Relaxed structures from a DFT study of an adlayer of N(CH3)2 on Si/Ti-terminated Ti5Si3(0001)

They can include metastable forms and reference structures, such as a clean host or a free molecule. Learned potentials proposed many of the starting structures, and made any amorphous part.

A slab (C18H54N9Si36Ti54, net moment 1.2 μB), relaxed in rev-vdW-DF2 with the first 48 atoms held:
171
Lattice="12.894 0 0 -6.447 11.1665 0 0 0 25" pbc="T T F"
Si 6.447 0.807 6
Si 2.525 1.458 6
Si 10.369 1.458 6
Ti 0 1.858 6
Ti 4.838 2.793 6
Ti 8.056 2.793 6
Si 0 4.529 6
Si 3.922 5.18 6
Si 8.972 5.18 6
Ti 6.447 5.58 6
Ti -1.609 6.515 6
Ti 1.609 6.515 6
Si 6.447 8.251 6
Si -2.525 8.902 6
Si 2.525 8.902 6
Ti 0 9.303 6
Ti -4.838 10.237 6
Ti 4.838 10.237 6
Ti 4.298 0 7.276
Ti 8.596 0 7.276
Ti -2.149 3.722 7.276
Ti 2.149 3.722 7.276
Ti -4.298 7.444 7.276
Ti 4.298 7.444 7.276
Ti 1.609 0.929 8.552
Ti 11.285 0.929 8.552
Ti 6.447 1.864 8.552
Si 3.922 2.264 8.552
Si 8.972 2.264 8.552
Si 0 2.915 8.552
Ti 4.838 4.651 8.552
Ti 8.056 4.651 8.552
Ti 0 5.586 8.552
Si -2.525 5.987 8.552
Si 2.525 5.987 8.552
Si 6.447 6.637 8.552
Ti -1.609 8.373 8.552
Ti 1.609 8.373 8.552
Ti 6.447 9.308 8.552
Si -3.922 9.709 8.552
Si 3.922 9.709 8.552
Si 0 10.36 8.552
Ti 4.298 0 9.829
Ti 8.596 0 9.829
Ti -2.149 3.722 9.829
Ti 2.149 3.722 9.829
Ti -4.298 7.444 9.829
Ti 4.298 7.444 9.829
Ti -0.01 1.827 11.016
Ti 8.019 2.802 11.021
Ti 6.432 5.528 10.997
Ti 1.581 6.523 11.042
Ti -0.003 9.265 11.012
Ti 4.857 10.245 11.039
Si 2.535 1.458 11.136
Ti 4.853 2.793 11.058
Si 8.973 5.185 11.08
Ti -1.589 6.526 11.071
Si 2.549 8.911 11.118
Ti -4.874 10.232 11.053
Si 6.436 0.753 11.186
Si 10.329 1.486 11.186
Si 0.009 4.484 11.21
Si 3.884 5.182 11.169
Si 6.443 8.193 11.222
Si -2.547 8.924 11.157
Ti 4.231 0.009 12.497
Ti 2.19 3.662 12.49
Ti -2.16 3.8 12.48
Ti -4.233 7.428 12.479
Ti 4.243 7.429 12.47
Ti 2.158 11.135 12.451
Si 8.993 2.255 13.395
Si -0.014 2.823 13.432
Si 6.433 6.613 13.374
Si -0.012 10.355 13.406
Si 2.473 5.963 13.503
Si 3.928 9.709 13.481
Si 4.022 2.294 13.551
Ti 8.146 4.716 13.578
Si -4.033 9.734 13.56
Ti 1.616 8.367 13.698
Ti 11.201 0.926 13.832
Ti 6.534 1.719 13.833
Si -2.412 6.025 13.829
Ti 4.77 4.697 13.921
Ti -1.651 8.524 13.899
Ti 1.704 1.013 13.997
Ti 6.389 9.12 13.972
Ti 0.024 5.324 14.074
H 6.554 4.032 14.98
N 9.244 5.678 15.168
H 8.528 3.666 15.405
H 1.713 4.319 15.446
H 4.104 8.149 15.49
H -3.773 7.719 15.598
N 1.605 8.407 15.642
N 6.929 1.564 15.728
H 1.819 10.506 15.686
N 11.14 0.874 15.79
H 4.902 1.028 15.846
H 10.224 3.915 15.755
N -1.811 8.916 15.797
N 1.976 1.272 15.906
H -1.159 2.887 15.91
C 9.255 4.4 15.852
N 4.775 4.758 15.877
H 7.624 6.847 15.874
N 6.132 8.694 15.877
C 6.181 4.476 15.967
N -0.228 5.054 15.984
C 8.71 6.775 15.969
H -3.012 10.638 15.953
H 8.986 1.657 16.067
H 2.46 6.561 16.107
H 3.449 2.744 16.209
H 6.777 5.356 16.248
H 5.089 6.902 16.236
H -0.666 7.208 16.209
C 4.905 7.983 16.215
H 3.917 10.13 16.196
H -5.956 10.956 16.168
C 0.983 4.308 16.28
C 1.361 9.702 16.273
H 0.288 9.93 16.327
C 5.751 1.263 16.499
H 0.754 3.255 16.478
C 8.046 1.65 16.628
C 11.393 2.074 16.558
C 1.95 7.388 16.611
C -2.549 9.869 16.578
C 1.204 0.387 16.749
H 6.4 3.657 16.667
C -1.222 7.989 16.731
C 4.311 10.999 16.72
C 2.831 2.04 16.776
H 8.958 4.503 16.906
H -4.945 8.959 16.918
H 8.984 6.643 17.029
H 10.486 2.392 17.108
H -1.963 5.565 17.082
H 1.066 6.98 17.127
C 6.912 8.69 17.098
H 5.939 0.398 17.161
H 5.465 2.103 17.163
H 1.482 4.742 17.164
C 4.276 4.899 17.229
C -0.975 5.13 17.222
H 3.222 5.169 17.244
H 4.552 8.299 17.216
H -3.319 9.334 17.164
H 8.051 0.795 17.326
H -0.742 1.905 17.34
H 7.984 2.549 17.281
H 1.786 9.724 17.294
H -1.904 10.339 17.342
H 5.175 10.688 17.333
H -4.577 10.889 17.319
H 9.997 0.2 17.432
H 3.477 1.365 17.368
H -2.017 7.538 17.352
H 2.614 7.794 17.394
H -0.543 8.504 17.437
H 0.648 0.96 17.512
H 2.239 2.596 17.528
H 6.883 7.696 17.587
H -1.086 4.137 17.689
H 4.403 3.958 17.8
H 4.836 5.678 17.785
H 6.493 9.397 17.841
H -0.432 5.752 17.964

A slab (C18H54N9Si36Ti54, net moment 1.2 μB), relaxed in rev-vdW-DF2 with the first 48 atoms held:
171
Lattice="12.894 0 0 -6.447 11.1665 0 0 0 25" pbc="T T F"
Si 6.447 0.807 6
Si 2.525 1.458 6
Si 10.369 1.458 6
Ti 0 1.858 6
Ti 4.838 2.793 6
Ti 8.056 2.793 6
Si 0 4.529 6
Si 3.922 5.18 6
Si 8.972 5.18 6
Ti 6.447 5.58 6
Ti -1.609 6.515 6
Ti 1.609 6.515 6
Si 6.447 8.251 6
Si -2.525 8.902 6
Si 2.525 8.902 6
Ti 0 9.303 6
Ti -4.838 10.237 6
Ti 4.838 10.237 6
Ti 4.298 0 7.276
Ti 8.596 0 7.276
Ti -2.149 3.722 7.276
Ti 2.149 3.722 7.276
Ti -4.298 7.444 7.276
Ti 4.298 7.444 7.276
Ti 1.609 0.929 8.552
Ti 11.285 0.929 8.552
Ti 6.447 1.864 8.552
Si 3.922 2.264 8.552
Si 8.972 2.264 8.552
Si 0 2.915 8.552
Ti 4.838 4.651 8.552
Ti 8.056 4.651 8.552
Ti 0 5.586 8.552
Si -2.525 5.987 8.552
Si 2.525 5.987 8.552
Si 6.447 6.637 8.552
Ti -1.609 8.373 8.552
Ti 1.609 8.373 8.552
Ti 6.447 9.308 8.552
Si -3.922 9.709 8.552
Si 3.922 9.709 8.552
Si 0 10.36 8.552
Ti 4.298 0 9.829
Ti 8.596 0 9.829
Ti -2.149 3.722 9.829
Ti 2.149 3.722 9.829
Ti -4.298 7.444 9.829
Ti 4.298 7.444 9.829
Ti 4.854 2.807 11.04
Ti 8.032 2.798 11.018
Ti -1.599 6.528 11.047
Ti 1.553 6.535 11
Ti -0.007 9.272 11.013
Ti -4.864 10.249 11.027
Si 2.543 1.478 11.129
Ti -0.006 1.837 11.062
Si 8.986 5.183 11.148
Ti 6.426 5.548 11.054
Si 2.533 8.9 11.068
Ti 4.858 10.244 11.066
Si 6.452 0.763 11.185
Si 10.342 1.482 11.198
Si -0.015 4.504 11.155
Si 3.865 5.203 11.213
Si 6.454 8.215 11.161
Si -2.572 8.918 11.191
Ti 4.274 0.031 12.447
Ti 2.097 3.699 12.483
Ti -2.157 3.754 12.486
Ti 8.567 7.38 12.495
Ti 4.301 7.49 12.479
Ti 2.219 11.119 12.463
Si 8.891 2.285 13.432
Si 2.452 6.012 13.414
Si -3.884 9.675 13.425
Si 0 10.407 13.366
Si 3.921 2.278 13.48
Si -2.455 6.023 13.512
Si -0.035 2.876 13.552
Si 6.408 6.529 13.553
Ti 1.698 8.459 13.55
Ti 1.627 0.923 13.715
Ti 6.402 1.797 13.835
Ti -1.616 8.46 13.799
Si 4.044 9.795 13.792
Ti 6.585 9.193 13.89
Ti 4.622 4.707 13.964
Ti 8.161 4.675 13.953
Ti -0.001 5.506 14.004
Ti 11.071 1.068 14.096
N 3.115 8.914 15.123
H 1.008 9.3 15.33
H 10.99 2.924 15.462
H 2.707 3.118 15.551
H 4.823 7.814 15.623
N 1.678 0.839 15.662
H 1.242 7.37 15.674
N -1.441 8.825 15.696
H 2.081 10.659 15.655
H -2.836 11.157 15.694
N 6.325 1.746 15.793
H 3.316 6.92 15.808
H -2.922 7.335 15.764
N 6.868 8.831 15.777
C 2.012 9.58 15.775
H 8.365 1.27 15.927
N 4.124 4.677 15.87
N 8.5 4.745 15.866
H 7.832 6.962 15.898
C 3.779 7.897 15.941
N 10.678 0.878 15.994
N 0.142 5.628 15.981
H -0.487 10.649 16.036
H 6.466 4.237 16.136
H 4.276 2.006 16.186
H 0.513 2.502 16.167
C 2.925 3.936 16.243
H 2.047 4.594 16.226
H -2.382 5.255 16.152
H 5.913 10.643 16.225
C 10.642 2.291 16.31
H -4.092 10.085 16.298
C -3.765 11.135 16.276
C -2.283 7.917 16.441
H 9.626 2.629 16.542
C 0.854 6.77 16.5
C 7.391 7.731 16.539
C 7.484 1.365 16.569
C -0.91 9.811 16.599
C 0.976 1.636 16.65
C 5.223 1.921 16.716
C 7.347 4.544 16.712
C 9.598 5.09 16.728
C 6.346 9.777 16.73
H 1.932 9.287 16.831
H -0.748 3.937 16.852
H 5.276 6.149 16.856
H 3.739 8.183 17.005
H 7.31 0.411 17.102
C -0.217 4.835 17.138
C 4.533 5.382 17.068
H 1.713 6.454 17.127
H -1.695 7.211 17.051
H 0.213 7.411 17.129
H -2.935 8.485 17.127
H 3.87 10.27 17.09
C 10.388 0.179 17.23
H 0.183 1.07 17.166
H 11.295 2.488 17.177
H 6.577 7.298 17.15
H 2.904 0.298 17.307
H 5.371 2.823 17.335
H 3.04 3.519 17.262
H 7.125 5.46 17.276
H 9.36 6.001 17.31
H 8.133 8.085 17.277
H -0.149 9.386 17.283
H -1.705 10.196 17.26
H 5.164 1.072 17.422
H 1.668 1.995 17.433
H 7.702 2.096 17.365
H 5.583 9.283 17.359
H -5.761 10.123 17.426
H 7.553 3.776 17.478
H 9.774 4.306 17.488
H 3.668 5.857 17.569
H 9.453 0.542 17.69
H 0.686 4.539 17.711
H 4.959 4.681 17.814
H -0.854 5.41 17.84
H 11.187 0.372 17.976

A slab (C18H54N9Si36Ti54, net moment 1.2 μB), relaxed in rev-vdW-DF2 with the first 48 atoms held:
171
Lattice="12.894 0 0 -6.447 11.1665 0 0 0 25" pbc="T T F"
Si 6.447 0.807 6
Si 2.525 1.458 6
Si 10.369 1.458 6
Ti 0 1.858 6
Ti 4.838 2.793 6
Ti 8.056 2.793 6
Si 0 4.529 6
Si 3.922 5.18 6
Si 8.972 5.18 6
Ti 6.447 5.58 6
Ti -1.609 6.515 6
Ti 1.609 6.515 6
Si 6.447 8.251 6
Si -2.525 8.902 6
Si 2.525 8.902 6
Ti 0 9.303 6
Ti -4.838 10.237 6
Ti 4.838 10.237 6
Ti 4.298 0 7.276
Ti 8.596 0 7.276
Ti -2.149 3.722 7.276
Ti 2.149 3.722 7.276
Ti -4.298 7.444 7.276
Ti 4.298 7.444 7.276
Ti 1.609 0.929 8.552
Ti 11.285 0.929 8.552
Ti 6.447 1.864 8.552
Si 3.922 2.264 8.552
Si 8.972 2.264 8.552
Si 0 2.915 8.552
Ti 4.838 4.651 8.552
Ti 8.056 4.651 8.552
Ti 0 5.586 8.552
Si -2.525 5.987 8.552
Si 2.525 5.987 8.552
Si 6.447 6.637 8.552
Ti -1.609 8.373 8.552
Ti 1.609 8.373 8.552
Ti 6.447 9.308 8.552
Si -3.922 9.709 8.552
Si 3.922 9.709 8.552
Si 0 10.36 8.552
Ti 4.298 0 9.829
Ti 8.596 0 9.829
Ti -2.149 3.722 9.829
Ti 2.149 3.722 9.829
Ti -4.298 7.444 9.829
Ti 4.298 7.444 9.829
Ti -0.007 1.824 11.027
Ti 6.45 5.549 11.042
Ti -1.56 6.53 11.028
Ti 1.592 6.521 11.023
Ti 0.002 9.263 11.015
Ti 4.865 10.258 11.037
Ti 4.851 2.793 11.053
Ti 8.019 2.806 11.053
Si 2.561 8.922 11.134
Ti -4.87 10.241 11.051
Si 6.433 0.756 11.189
Si 2.543 1.462 11.155
Si 10.335 1.488 11.164
Si 0.004 4.482 11.158
Si 3.888 5.189 11.196
Si 9 5.208 11.158
Si 6.447 8.211 11.186
Si -2.551 8.912 11.158
Ti 8.598 0.014 12.478
Ti 2.15 3.675 12.48
Ti -2.157 3.765 12.49
Ti 4.301 7.449 12.471
Ti -4.287 7.456 12.503
Ti -2.209 11.145 12.5
Si 2.509 5.974 13.442
Si -0.017 10.308 13.433
Si 3.982 2.274 13.518
Si 8.926 2.326 13.533
Si -0.02 2.858 13.463
Si -2.427 6.09 13.525
Si 6.43 6.563 13.475
Si 3.938 9.736 13.479
Si -4.059 9.748 13.556
Ti 1.639 8.361 13.664
Ti 0.004 5.49 13.774
Ti 11.161 0.964 13.864
Ti 6.485 1.677 13.878
Ti 8.247 4.804 13.878
Ti 1.685 1.023 13.98
Ti 4.698 4.68 13.955
Ti -1.71 8.511 14.015
Ti 6.379 9.105 14.045
H 6.332 3.957 15.016
H 4.27 7.887 15.302
H 1.922 4.357 15.642
H 8.488 7.44 15.618
N 1.756 8.313 15.588
H 11.109 3.061 15.685
N -0.033 5.197 15.684
N 8.62 5.337 15.713
H 2.239 10.37 15.677
H 4.66 0.737 15.785
N 11.036 0.95 15.806
N 6.698 1.308 15.768
N 1.974 1.284 15.872
N 4.514 4.693 15.902
N -1.962 8.864 15.915
C 5.88 4.272 16.019
H 2.601 6.465 16.022
N 6.144 8.715 15.951
H -3.78 9.912 15.969
H -6.023 11.018 16.078
H 8.729 1.45 16.239
H 3.49 2.687 16.239
H 0.649 3.291 16.227
C 0.995 4.333 16.227
C 4.956 7.893 16.154
C 1.632 9.626 16.21
H 0.601 9.987 16.18
H 8.848 3.356 16.291
H -1.904 5.887 16.324
C 8.542 6.625 16.344
C 11.147 2.255 16.429
H 6.51 5.076 16.414
H 5.253 6.854 16.351
H -0.284 7.727 16.435
C 5.516 0.854 16.459
C 2.059 7.267 16.532
H 4.313 10.143 16.456
H 5.987 3.361 16.627
C -2.991 9.56 16.638
C 1.074 0.5 16.682
C 7.761 1.357 16.738
C 8.779 4.341 16.742
C -1.034 5.354 16.711
C 2.778 2.057 16.779
C -1.066 8.318 16.91
H -0.737 11.05 16.948
C 4.372 11.152 16.858
H -0.808 2.348 16.998
H 7.639 6.648 16.98
H -3.495 6.789 17.027
H 1.155 6.823 16.978
H 4.406 8.265 17.037
H -1.342 4.381 17.114
H 10.338 2.397 17.165
H -2.593 10.428 17.193
H 0.436 1.157 17.297
H 5.256 1.563 17.269
H 1.209 4.622 17.275
C 4.068 4.879 17.272
H 3.019 5.155 17.346
C 6.704 8.846 17.285
H -5.147 9.132 17.28
H 1.969 9.588 17.262
H 9.898 0.213 17.424
H 7.76 0.451 17.369
H 7.612 2.195 17.448
H 2.143 2.69 17.424
H 9.675 4.528 17.355
H 2.667 7.644 17.37
H -3.41 8.886 17.407
H -4.803 11.052 17.396
H 3.31 1.386 17.478
H 7.929 4.349 17.455
H -0.597 9.116 17.519
H 11.634 0.037 17.601
H -0.616 5.899 17.58
H -1.63 7.691 17.624
H 4.669 5.66 17.78
H 6.612 7.896 17.842
H 4.22 3.95 17.857
H 6.136 9.587 17.876

A slab (C18H54N9Si36Ti54, net moment 1.2 μB), relaxed in rev-vdW-DF2 with the first 48 atoms held:
171
Lattice="12.894 0 0 -6.447 11.1665 0 0 0 25" pbc="T T F"
Si 6.447 0.807 6
Si 2.525 1.458 6
Si 10.369 1.458 6
Ti 0 1.858 6
Ti 4.838 2.793 6
Ti 8.056 2.793 6
Si 0 4.529 6
Si 3.922 5.18 6
Si 8.972 5.18 6
Ti 6.447 5.58 6
Ti -1.609 6.515 6
Ti 1.609 6.515 6
Si 6.447 8.251 6
Si -2.525 8.902 6
Si 2.525 8.902 6
Ti 0 9.303 6
Ti -4.838 10.237 6
Ti 4.838 10.237 6
Ti 4.298 0 7.276
Ti 8.596 0 7.276
Ti -2.149 3.722 7.276
Ti 2.149 3.722 7.276
Ti -4.298 7.444 7.276
Ti 4.298 7.444 7.276
Ti 1.609 0.929 8.552
Ti 11.285 0.929 8.552
Ti 6.447 1.864 8.552
Si 3.922 2.264 8.552
Si 8.972 2.264 8.552
Si 0 2.915 8.552
Ti 4.838 4.651 8.552
Ti 8.056 4.651 8.552
Ti 0 5.586 8.552
Si -2.525 5.987 8.552
Si 2.525 5.987 8.552
Si 6.447 6.637 8.552
Ti -1.609 8.373 8.552
Ti 1.609 8.373 8.552
Ti 6.447 9.308 8.552
Si -3.922 9.709 8.552
Si 3.922 9.709 8.552
Si 0 10.36 8.552
Ti 4.298 0 9.829
Ti 8.596 0 9.829
Ti -2.149 3.722 9.829
Ti 2.149 3.722 9.829
Ti -4.298 7.444 9.829
Ti 4.298 7.444 9.829
Ti -0.004 1.823 11.024
Ti 4.857 2.796 11.046
Ti 6.451 5.55 11.043
Ti -1.564 6.527 11.03
Ti 1.59 6.523 11.031
Ti 0 9.26 11.01
Ti -4.87 10.245 11.048
Ti 4.862 10.255 11.044
Ti 8.02 2.804 11.053
Si 2.558 8.921 11.145
Si 6.436 0.754 11.184
Si 2.548 1.466 11.16
Si 10.339 1.486 11.156
Si 0.005 4.482 11.163
Si 3.889 5.192 11.192
Si 9.001 5.204 11.158
Si 6.447 8.211 11.188
Si -2.554 8.911 11.159
Ti 8.603 0.02 12.477
Ti 2.155 3.686 12.479
Ti -2.156 3.757 12.488
Ti -4.286 7.445 12.501
Ti 4.302 7.451 12.476
Ti -2.204 11.143 12.493
Si -0.015 10.3 13.415
Si 3.99 2.275 13.501
Si 8.929 2.328 13.538
Si -0.009 2.857 13.456
Si 2.504 5.986 13.453
Si -2.425 6.077 13.528
Si 6.431 6.56 13.479
Si -4.052 9.738 13.542
Si 3.936 9.74 13.497
Ti 1.645 8.376 13.714
Ti 11.175 0.972 13.844
Ti 0.007 5.47 13.796
Ti 6.492 1.67 13.869
Ti 4.7 4.682 13.949
Ti 8.245 4.799 13.889
Ti 1.705 1.017 13.959
Ti -1.712 8.498 13.988
Ti 6.383 9.107 14.031
H 6.325 3.913 14.979
H 4.28 7.847 15.316
H 1.945 4.303 15.647
H 8.484 7.423 15.615
N 1.764 8.216 15.631
H 1.658 10.328 15.608
H 4.723 0.609 15.692
N 6.744 1.25 15.74
H 11.084 3.127 15.668
N -0.015 5.133 15.701
N 8.612 5.319 15.731
N 11.073 1.012 15.785
N 2.077 1.294 15.829
N 4.532 4.679 15.896
N 6.143 8.726 15.94
N -2.019 8.831 15.878
C 5.878 4.197 15.996
H 2.458 6.306 16.04
H -3.814 9.913 15.951
H -5.997 11.112 16.016
H 3.669 2.607 16.201
H 0.688 3.232 16.244
C 1.023 4.277 16.24
C 4.973 7.881 16.162
H 8.759 1.446 16.252
H 8.817 3.347 16.342
H -1.888 5.816 16.346
C 8.517 6.614 16.348
C 1.764 9.493 16.313
C 5.594 0.627 16.358
C 11.145 2.317 16.405
H 6.536 4.96 16.421
H 5.294 6.851 16.371
H -0.328 7.703 16.397
H 4.512 10.208 16.461
C 1.116 0.575 16.628
H 5.95 3.254 16.563
C 2.041 7.163 16.57
C -3.021 9.55 16.611
H -0.61 10.755 16.624
C 7.785 1.32 16.734
C 2.915 2.026 16.739
C -1 5.315 16.74
C 8.77 4.34 16.776
C 10.919 0.056 16.852
C -1.138 8.261 16.869
H 2.704 9.612 16.865
H -0.813 2.426 16.976
H 7.596 6.642 16.957
H 4.423 8.254 17.046
H 10.336 2.43 17.147
H -3.539 6.781 17.054
H 1.137 6.836 17.11
H 0.953 9.552 17.054
H 0.494 1.276 17.21
H -1.285 4.359 17.196
H -2.594 10.413 17.154
H 5.331 1.165 17.29
H 1.244 4.57 17.285
C 4.113 4.858 17.276
H 2.752 7.498 17.344
C 6.702 8.889 17.272
H -5.166 9.227 17.261
H 9.976 0.222 17.401
H 7.805 0.408 17.354
H 7.599 2.148 17.447
H 2.312 2.706 17.365
H 9.678 4.524 17.372
H 3.066 5.132 17.375
H -3.44 8.889 17.392
H -4.816 11.108 17.367
H 3.397 1.334 17.452
H 7.931 4.371 17.501
H -1.707 7.604 17.549
H -0.715 9.05 17.521
H 11.718 0.187 17.605
H -0.577 5.904 17.576
H 4.723 5.638 17.776
H 6.661 7.939 17.833
H 4.278 3.928 17.853
H 6.1 9.602 17.864

A slab (C20H60N10Si36Ti54, net moment 1.2 μB), relaxed in rev-vdW-DF2 with the first 48 atoms held:
180
Lattice="12.894 0 0 -6.447 11.1665 0 0 0 25" pbc="T T F"
Si 6.447 0.807 6
Si 2.525 1.458 6
Si 10.369 1.458 6
Ti 0 1.858 6
Ti 4.838 2.793 6
Ti 8.056 2.793 6
Si 0 4.529 6
Si 3.922 5.18 6
Si 8.972 5.18 6
Ti 6.447 5.58 6
Ti -1.609 6.515 6
Ti 1.609 6.515 6
Si 6.447 8.251 6
Si -2.525 8.902 6
Si 2.525 8.902 6
Ti 0 9.303 6
Ti -4.838 10.237 6
Ti 4.838 10.237 6
Ti 4.298 0 7.276
Ti 8.596 0 7.276
Ti -2.149 3.722 7.276
Ti 2.149 3.722 7.276
Ti -4.298 7.444 7.276
Ti 4.298 7.444 7.276
Ti 1.609 0.929 8.552
Ti 11.285 0.929 8.552
Ti 6.447 1.864 8.552
Si 3.922 2.264 8.552
Si 8.972 2.264 8.552
Si 0 2.915 8.552
Ti 4.838 4.651 8.552
Ti 8.056 4.651 8.552
Ti 0 5.586 8.552
Si -2.525 5.987 8.552
Si 2.525 5.987 8.552
Si 6.447 6.637 8.552
Ti -1.609 8.373 8.552
Ti 1.609 8.373 8.552
Ti 6.447 9.308 8.552
Si -3.922 9.709 8.552
Si 3.922 9.709 8.552
Si 0 10.36 8.552
Ti 4.298 0 9.829
Ti 8.596 0 9.829
Ti -2.149 3.722 9.829
Ti 2.149 3.722 9.829
Ti -4.298 7.444 9.829
Ti 4.298 7.444 9.829
Ti 4.876 2.808 11.011
Ti 8.042 2.797 11.021
Ti 6.446 5.562 11.031
Ti -1.589 6.534 11.05
Ti 1.548 6.533 11.039
Ti -0.016 9.296 11.021
Ti -4.871 10.261 11.009
Si 2.559 1.479 11.14
Ti 0.004 1.818 11.054
Si -0.022 4.483 11.132
Si 2.523 8.908 11.053
Ti 4.855 10.233 11.062
Si 6.466 0.774 11.199
Si 10.35 1.465 11.175
Si 3.891 5.192 11.184
Si 8.998 5.185 11.154
Si 6.454 8.217 11.164
Si -2.574 8.922 11.168
Ti 4.299 0.005 12.448
Ti 2.082 3.687 12.489
Ti 10.747 3.701 12.493
Ti 8.602 7.406 12.488
Ti 4.291 7.516 12.463
Ti 2.235 11.125 12.483
Si 3.979 2.286 13.403
Si 2.519 5.94 13.385
Si -3.938 9.717 13.386
Si 0.032 10.409 13.405
Si 8.862 2.289 13.455
Si -0.026 2.797 13.546
Si -2.5 5.979 13.501
Si 6.409 6.571 13.481
Ti 1.783 8.373 13.592
Ti 1.709 0.963 13.805
Ti -1.726 8.494 13.822
Ti 6.512 9.181 13.816
Ti 4.735 4.696 13.889
Ti 8.092 4.697 13.902
Si 3.943 9.746 13.857
Ti 11.11 1.037 14.054
Ti 6.407 1.763 14.082
Ti -0.094 5.36 14.217
H 0.204 8.537 14.63
N 1.462 6.69 14.915
H -0.753 6.974 14.937
C 0.289 7.467 15.14
N 3.097 8.942 15.328
H 6.529 10.684 15.434
H 10.948 3.31 15.533
H 2.362 3.936 15.464
N 6.833 8.591 15.599
H 1.47 10.217 15.553
H -2.983 10.589 15.614
N 2.03 0.987 15.727
H 4.178 0.984 15.685
H 4.606 7.507 15.68
H 8.372 0.951 15.802
H 3.466 2.641 15.758
N 4.38 4.562 15.834
N 8.39 4.872 15.813
H -3.689 7.854 15.807
N -1.867 8.882 15.785
H -2.659 5.86 15.941
H 3.176 6.253 15.937
N 10.878 1.204 15.998
H 9.365 2.724 16.016
H 0.469 3.167 15.99
C 3.325 0.407 16.064
N 6.392 1.679 16.073
C 3.247 3.661 16.056
C 10.437 2.593 16.188
N -0.385 5.058 16.204
C 2.132 6.389 16.173
H 7.075 6.621 16.171
H 0.218 7.738 16.188
C 4.087 8.314 16.204
C 2.212 9.711 16.174
C 6.88 9.896 16.162
H -0.394 10.319 16.223
H 6.582 3.939 16.345
H -4.999 10.16 16.448
C -3.032 8.406 16.484
H 4.816 9.065 16.496
C 7.642 1.161 16.591
C 9.478 5.404 16.577
H 1.748 5.475 16.612
C 6.954 7.608 16.626
C -1.042 9.599 16.733
H 0.262 1.431 16.762
C 0.171 3.864 16.776
C 7.476 4.357 16.802
H 2.755 10.453 16.754
H 1.982 7.197 16.892
H 1.693 9.055 16.894
H -3.59 9.253 16.924
C 1.32 1.265 16.96
H 5.434 5.949 17.023
H 6.231 9.995 17.047
H 4.656 2.376 17.108
H 2.972 3.661 17.124
C 4.696 5.163 17.119
H -1.232 6.812 17.077
H 3.633 7.947 17.133
H 7.449 0.249 17.186
H 3.421 0.329 17.158
H 10.648 2.887 17.228
H 9.947 4.611 17.177
C 10.877 0.601 17.319
C 5.618 1.913 17.284
H 8.098 1.869 17.303
C -0.692 5.905 17.347
H 9.101 6.136 17.312
H 6.069 7.636 17.291
H -2.766 7.767 17.345
H 7.803 7.81 17.297
H 4.605 10.692 17.298
H 7.982 3.589 17.414
H 1.053 4.082 17.412
H -0.424 8.928 17.371
H 1.742 2.131 17.497
H -0.537 3.363 17.46
H 7.209 5.152 17.522
H -1.668 10.15 17.453
H 3.798 5.591 17.605
H 1.41 0.423 17.671
H 9.918 0.775 17.843
H 5.455 0.961 17.823
H 5.076 4.411 17.831
H 0.228 6.197 17.899
H 11.653 1.059 17.966
H 6.191 2.55 17.983
H -1.309 5.357 18.084
